Relaxed point defects in C3OF2 (P21/c)

Each is one defect in a periodic cell, named by the atoms that it adds and removes. Nearby atoms may have rearranged, and its site needn't be the most stable one. Unless it was free, the lattice is the bulk crystal's, which may come from another functional.

In in place of one C atom (C47F32InO16, charge -1), loosely relaxed in r2SCAN+rVV10:
96
Lattice="0 10.321 0 -3.8422 5.1605 -8.1026 -13.0792 0 0.1918" pbc="T T T"
C -11.591 6.034 -7.898
C -11.45 11.174 -7.931
F -12.578 6.906 -7.734
F -12.418 12.059 -7.74
C -16.148 13.853 -7.673
C -3.787 11.588 -7.628
C -15.809 10.669 -7.456
C -9.118 10.449 -7.359
C -9.231 5.417 -7.296
C -4.089 6.738 -7.284
C -10.352 6.359 -7.175
C -10.207 11.416 -7.182
O -3.638 12.807 -7.027
O -4.284 7.836 -6.765
F -14.677 10.96 -6.797
F -7.998 10.702 -6.695
F -8.135 5.726 -6.614
In -15.653 5.315 -6.499
O -10.266 7.377 -6.498
O -10.085 12.389 -6.444
F -13.857 5.607 -5.804
F -13.602 13.263 -5.583
F -7 13.885 -5.62
O -4.565 4.802 -5.503
O -12.041 9.887 -5.461
O -5.594 10.047 -5.453
O -11.386 4.567 -5.438
F -7.638 8.242 -5.421
F -14.156 8.233 -5.05
C -4.768 3.757 -4.834
C -5.464 9.011 -4.816
C -6.045 13.401 -4.825
C -11.473 3.593 -4.706
C -6.526 7.995 -4.735
C -11.903 8.916 -4.724
C -12.649 13.032 -4.681
C -12.983 7.954 -4.483
F -9.691 9.619 -4.216
F -3.25 9.609 -4.2
F -2.526 3.827 -4.135
C -4.225 8.712 -4.075
C -3.71 3.197 -4.038
C -6.374 6.877 -4.007
C -10.633 8.698 -4.003
F -7.438 11.717 -3.988
C -6.256 12.323 -4.039
F -9.277 3.988 -3.908
F -7.32 5.94 -3.926
C -10.377 3.253 -3.782
C -12.761 12.047 -3.779
C -12.8 6.904 -3.67
F -13.826 11.255 -3.725
C -3.896 2.114 -3.265
F -13.768 6.072 -3.32
C -4.084 7.6 -3.334
C -5.154 6.604 -3.24
C -10.435 7.627 -3.227
C -5.192 11.755 -3.207
C -11.496 6.625 -3.046
C -10.482 2.259 -2.892
C -11.68 11.733 -2.824
F -2.964 7.324 -2.672
O -5.033 5.576 -2.574
F -9.276 7.379 -2.625
O -5.361 10.746 -2.519
F -2.914 11.932 -2.542
O -11.308 5.595 -2.412
F -9.489 1.938 -2.073
O -11.734 10.753 -2.089
O -13.501 8.249 -1.57
O -6.797 2.977 -1.501
O -13.362 2.879 -1.393
F -2.45 4.588 -1.405
O -6.787 8.16 -1.397
F -8.879 4.706 -1.289
F -2.418 9.778 -1.3
F -8.979 9.745 -1.165
C -6.67 3.973 -0.796
C -1.293 4.882 -0.798
C -13.28 3.956 -0.741
C -6.718 9.165 -0.698
C -7.752 4.95 -0.632
C -13.381 9.001 -0.612
C -1.304 10.068 -0.609
C -7.854 10.087 -0.542
F -4.471 3.314 -0.231
F -11.224 8.135 -0.242
F -2.431 1.676 -0.064
C -5.425 4.22 -0.052
C -1.164 6.057 -0.106
F -4.488 8.62 -0.117
C -1.299 0.964 0.012
F -11.077 3.443 -0.035
C -12.092 4.322 -0.022
F -2.196 6.913 0.004
C -5.484 9.485 0.039

In in place of one C atom (C47F32InO16, charge +1), loosely relaxed in r2SCAN+rVV10:
96
Lattice="0 10.321 0 -3.8422 5.1605 -8.1026 -13.0792 0 0.1918" pbc="T T T"
C -4.941 11.276 -8.069
C -9.215 9.403 -7.974
F -8.139 13.907 -8.001
C -11.522 6.024 -7.915
C -11.337 11.277 -7.865
F -5.904 12.179 -7.898
C -9.192 14.708 -7.93
F -12.58 6.822 -7.789
F -12.274 12.208 -7.713
C -4.063 6.306 -7.437
C -15.626 10.624 -7.437
C -3.659 11.573 -7.402
C -15.96 5.477 -7.215
C -9.057 10.473 -7.181
C -9.203 5.463 -7.134
C -10.359 6.362 -7.079
C -10.11 11.494 -7.071
F -14.45 10.955 -6.941
O -4.127 7.361 -6.754
O -3.519 12.586 -6.729
F -7.946 10.675 -6.474
F -8.16 5.78 -6.37
O -10.349 7.373 -6.384
O -9.989 12.488 -6.367
F -15.013 5.872 -6.348
O -5.328 4.696 -5.615
F -13.855 8.11 -5.595
O -12.082 4.666 -5.522
O -11.859 9.971 -5.464
F -7.433 13.321 -5.358
F -14.078 13.165 -5.328
F -2.558 9.842 -5.097
In -3.076 7.989 -4.993
C -5.195 3.683 -4.926
F -7.905 7.963 -4.91
C -11.912 3.68 -4.812
C -12.79 7.92 -4.775
C -11.747 8.949 -4.803
O -5.42 9.405 -4.712
C -6.305 13.063 -4.709
C -12.963 12.989 -4.634
F -2.963 4.304 -4.425
F -9.714 4.388 -4.305
C -6.85 7.535 -4.258
C -3.94 3.419 -4.214
C -5.64 8.334 -4.161
C -10.657 3.488 -4.063
F -9.633 9.62 -4.005
C -12.765 6.894 -3.927
C -10.582 8.7 -3.932
F -13.817 6.08 -3.784
C -12.794 11.977 -3.774
C -6.193 12.046 -3.838
C -6.65 6.319 -3.697
F -7.492 5.319 -3.634
F -7.205 11.236 -3.564
F -13.724 11.058 -3.549
C -3.81 2.385 -3.373
C -4.578 7.48 -3.449
C -10.489 2.477 -3.198
C -10.486 7.6 -3.165
C -5.306 6.21 -3.113
C -11.573 6.611 -3.101
C -4.941 11.798 -3.089
C -11.558 11.815 -2.989
F -2.686 2.156 -2.713
F -9.369 2.298 -2.512
O -4.911 5.291 -2.421
O -11.509 5.594 -2.425
F -9.415 7.332 -2.426
F -4.008 8.047 -2.333
O -4.846 10.899 -2.269
O -11.429 10.873 -2.211
F -2.187 9.723 -1.854
O -13.074 8.178 -1.484
O -13.387 3.038 -1.397
F -2.378 4.783 -1.401
O -6.532 8.207 -1.375
F -8.699 9.805 -1.4
O -6.745 3.006 -1.34
F -8.788 4.801 -1.202
C -1.227 10.075 -1.029
C -13.113 9.207 -0.829
C -6.606 4.01 -0.653
C -13.242 4.051 -0.725
C -1.254 5.035 -0.749
C -6.508 9.216 -0.68
C -7.666 10.125 -0.631
C -7.662 5.032 -0.534
C -1.339 0.804 -0.196
F -11.017 3.428 -0.214
F -2.414 1.566 -0.107
F -4.427 3.319 -0.015
C -11.979 4.336 -0.036
F -10.908 8.837 0.006
C -11.986 9.58 0.072

In in place of one C atom (C47F32InO16, charge +3), loosely relaxed in r2SCAN+rVV10:
96
Lattice="0 10.321 0 -3.8422 5.1605 -8.1026 -13.0792 0 0.1918" pbc="T T T"
C -9.248 9.511 -8.004
F -6.037 12.132 -8.008
C -9.2 14.637 -8.007
C -11.447 6.052 -7.925
C -11.516 11.216 -7.904
F -12.441 6.914 -7.805
F -12.527 12.051 -7.782
C -3.829 11.583 -7.342
C -15.343 4.971 -7.228
C -9.148 5.378 -7.175
C -15.797 10.618 -7.225
C -9.191 10.593 -7.194
C -10.257 6.341 -7.098
C -10.32 11.532 -7.094
F -14.07 5.02 -6.889
O -3.76 12.603 -6.661
F -14.721 10.891 -6.506
F -8.114 10.884 -6.489
F -8.09 5.634 -6.424
In -3.918 5.845 -6.387
O -10.189 7.354 -6.414
O -10.266 12.544 -6.408
F -13.976 8.138 -5.555
O -5.498 9.964 -5.642
O -11.915 9.915 -5.507
O -11.836 4.743 -5.396
O -5.492 4.693 -5.446
F -7.601 8.249 -5.358
F -13.971 13.332 -5.262
F -7.602 13.336 -5.229
C -5.379 8.95 -4.98
O -3.494 7.288 -4.836
C -12.922 7.905 -4.786
C -11.835 8.893 -4.838
C -11.768 3.746 -4.691
C -5.372 3.663 -4.736
C -6.47 8.004 -4.728
C -12.868 13.094 -4.578
C -6.483 13.061 -4.583
C -4.038 8.58 -4.366
F -3.13 9.539 -4.393
F -3.153 4.322 -4.306
C -4.119 3.415 -4.056
F -9.649 9.461 -4.127
F -9.587 4.35 -3.996
C -12.866 6.84 -3.958
C -10.645 8.605 -4.012
C -10.565 3.474 -3.876
C -6.371 6.951 -3.872
F -13.879 5.993 -3.846
C -12.762 11.999 -3.789
C -6.33 11.976 -3.799
F -7.393 6.148 -3.662
F -13.747 11.129 -3.675
F -7.292 11.094 -3.607
C -3.935 7.461 -3.421
C -3.946 2.349 -3.264
C -10.572 7.516 -3.212
C -10.464 2.382 -3.081
C -11.689 6.562 -3.108
C -5.155 6.608 -3.12
C -5.058 11.691 -3.092
C -11.551 11.716 -2.998
F -2.811 2.092 -2.665
F -2.95 7.389 -2.561
F -9.499 7.25 -2.496
F -9.38 2.132 -2.375
O -11.637 5.575 -2.388
O -5.076 5.645 -2.387
O -4.905 10.668 -2.444
O -11.454 10.693 -2.333
F -2.167 9.908 -1.807
F -2.341 4.765 -1.564
O -13.332 8.187 -1.567
O -13.331 3.018 -1.356
O -6.644 3.025 -1.41
O -6.606 8.18 -1.43
F -8.731 9.864 -1.367
F -8.813 4.674 -1.299
C -1.211 10.133 -0.915
C -1.264 5.037 -0.844
C -13.182 9.153 -0.826
C -6.602 4.025 -0.704
C -13.246 4.059 -0.715
C -6.551 9.18 -0.724
C -7.735 4.96 -0.597
F -10.963 8.45 -0.625
C -7.671 10.131 -0.63
F -2.479 1.569 -0.101
C -11.865 9.297 -0.148
C -1.386 0.824 -0.004
F -11.055 3.482 -0.007
F -4.379 3.532 -0.05
C -1.191 6.122 -0.044
F -4.342 8.642 -0.047
C -12.044 4.36 0.096

In in place of one C atom (C47F32InO16, atomic moments summing to 0.7 μB), loosely relaxed in r2SCAN+rVV10:
96
Lattice="0 10.321 0 -3.8422 5.1605 -8.1026 -13.0792 0 0.1918" pbc="T T T"
C -4.987 11.208 -8.075
C -9.202 9.413 -7.961
F -8.158 13.86 -8.036
C -9.198 14.675 -7.957
C -11.508 6.014 -7.92
C -11.33 11.285 -7.865
F -5.985 12.08 -7.932
F -14.672 14.004 -7.891
F -12.554 6.826 -7.793
F -12.277 12.203 -7.707
C -4.074 6.309 -7.528
C -15.676 10.641 -7.407
C -3.737 11.546 -7.375
C -9.193 5.426 -7.156
C -15.979 5.528 -7.24
C -9.054 10.478 -7.16
C -10.34 6.338 -7.086
C -10.108 11.501 -7.067
F -14.517 10.979 -6.861
O -4.204 7.41 -6.847
O -3.657 12.537 -6.655
F -8.141 5.724 -6.401
O -10.324 7.345 -6.386
F -7.958 10.675 -6.432
O -9.989 12.5 -6.369
F -15.047 5.993 -6.344
O -5.362 4.724 -5.553
F -13.78 8.197 -5.62
O -12.154 4.722 -5.52
O -11.754 10.003 -5.476
F -14.111 13.184 -5.313
F -7.457 13.332 -5.298
In -3.092 7.809 -5.111
F -7.919 7.914 -5.034
F -2.618 9.685 -5.016
C -5.218 3.704 -4.884
C -11.963 3.738 -4.809
C -12.764 8.009 -4.752
C -11.688 8.996 -4.784
O -5.553 9.488 -4.693
C -6.317 13.073 -4.666
C -12.984 13.022 -4.634
F -2.978 4.314 -4.418
C -6.864 7.519 -4.358
F -9.774 4.486 -4.315
C -3.953 3.43 -4.192
C -5.684 8.372 -4.224
C -10.702 3.567 -4.07
F -9.552 9.605 -3.994
C -12.791 7.01 -3.871
C -10.542 8.724 -3.905
F -13.869 6.221 -3.751
C -12.781 11.988 -3.806
C -6.196 12.063 -3.791
C -6.657 6.335 -3.746
F -7.485 5.319 -3.65
F -13.682 11.037 -3.611
C -4.607 7.539 -3.519
F -7.215 11.27 -3.484
C -3.798 2.373 -3.387
C -10.505 2.554 -3.216
C -5.325 6.282 -3.132
C -11.608 6.675 -3.056
C -10.492 7.636 -3.119
C -4.93 11.801 -3.072
C -11.537 11.846 -3.027
F -2.647 2.111 -2.79
F -9.375 2.396 -2.541
O -4.927 5.399 -2.392
O -11.541 5.625 -2.435
F -9.427 7.334 -2.383
F -4.02 8.151 -2.438
O -11.364 10.887 -2.287
O -4.833 10.911 -2.242
F -2.064 9.481 -1.838
O -13.301 3.023 -1.436
F -2.378 4.668 -1.408
O -6.559 8.191 -1.4
F -8.711 9.812 -1.399
O -6.724 3.021 -1.336
O -12.908 7.982 -1.337
F -8.764 4.817 -1.221
C -1.111 9.891 -1.009
C -13.219 4.02 -0.723
C -6.586 4.028 -0.654
C -1.262 4.948 -0.737
C -13.006 9.071 -0.727
C -6.521 9.197 -0.702
C -7.669 10.116 -0.637
C -7.644 5.047 -0.545
C -1.276 0.702 -0.271
F -2.412 1.404 -0.283
F -10.979 3.474 -0.167
F -4.416 3.327 0.007
C -11.98 4.351 -0.015
C -11.957 9.544 0.156

In in place of one C atom (C47F32InO16, charge +2, atomic moments summing to 0.7 μB), loosely relaxed in r2SCAN+rVV10:
96
Lattice="0 10.321 0 -3.8422 5.1605 -8.1026 -13.0792 0 0.1918" pbc="T T T"
C -9.248 9.51 -8.013
F -6.032 12.139 -8.013
C -9.18 14.65 -8.003
C -11.461 6.025 -7.929
C -11.516 11.216 -7.902
F -12.466 6.882 -7.813
F -12.523 12.065 -7.774
C -3.836 11.57 -7.328
C -15.36 4.959 -7.242
C -9.155 5.377 -7.165
C -15.802 10.606 -7.202
C -9.185 10.587 -7.209
C -10.278 6.326 -7.102
C -10.313 11.529 -7.106
F -14.097 4.971 -6.856
O -3.772 12.586 -6.639
In -3.944 5.899 -6.474
F -14.732 10.885 -6.471
F -8.104 10.883 -6.503
F -8.112 5.645 -6.388
O -10.219 7.344 -6.422
O -10.247 12.543 -6.423
O -5.506 10.002 -5.619
F -13.98 8.161 -5.536
O -11.9 9.911 -5.479
O -11.867 4.719 -5.388
O -5.485 4.736 -5.449
F -7.607 8.284 -5.365
F -7.57 13.367 -5.253
F -13.982 13.294 -5.21
C -5.387 8.98 -4.971
O -3.509 7.317 -4.871
C -12.925 7.906 -4.77
C -11.828 8.884 -4.816
C -11.773 3.728 -4.677
C -5.349 3.704 -4.749
C -6.478 8.031 -4.734
C -6.454 13.095 -4.599
C -12.863 13.066 -4.539
C -4.046 8.598 -4.371
F -3.14 9.56 -4.384
F -3.127 4.354 -4.327
C -4.092 3.452 -4.075
F -9.64 9.434 -4.098
F -9.587 4.368 -4.035
C -12.882 6.837 -3.954
C -10.645 8.579 -3.989
C -10.552 3.475 -3.887
C -6.38 6.97 -3.89
F -13.903 5.995 -3.842
C -6.303 12.015 -3.811
F -7.404 6.17 -3.683
C -12.73 11.987 -3.747
F -13.705 11.101 -3.598
F -7.265 11.132 -3.621
C -3.94 7.459 -3.449
C -3.92 2.385 -3.285
C -5.16 6.609 -3.152
C -10.585 7.492 -3.195
C -10.424 2.395 -3.091
C -11.71 6.546 -3.104
C -5.031 11.731 -3.108
C -11.503 11.724 -2.977
F -2.78 2.117 -2.695
F -2.949 7.359 -2.596
F -9.519 7.209 -2.467
O -4.88 10.707 -2.463
F -9.322 2.153 -2.401
O -11.668 5.554 -2.388
O -5.083 5.634 -2.434
O -11.387 10.714 -2.295
F -2.197 9.852 -1.832
F -2.335 4.755 -1.561
O -13.346 8.18 -1.575
O -6.548 8.202 -1.461
O -6.649 3.041 -1.425
F -8.716 9.817 -1.379
O -13.332 3.003 -1.312
F -8.826 4.672 -1.289
C -1.25 10.112 -0.931
C -1.261 5.031 -0.828
C -13.206 9.146 -0.831
C -6.607 4.033 -0.705
C -13.244 4.051 -0.683
C -6.519 9.188 -0.731
C -7.742 4.965 -0.589
F -11.005 8.405 -0.599
C -7.663 10.11 -0.633
F -2.568 1.518 -0.138
F -4.385 3.515 -0.062
C -11.895 9.282 -0.142
C -1.448 0.808 -0.049
F -11.059 3.46 0.03
C -1.191 6.114 -0.036
F -4.312 8.657 -0.036
C -12.042 4.351 0.125
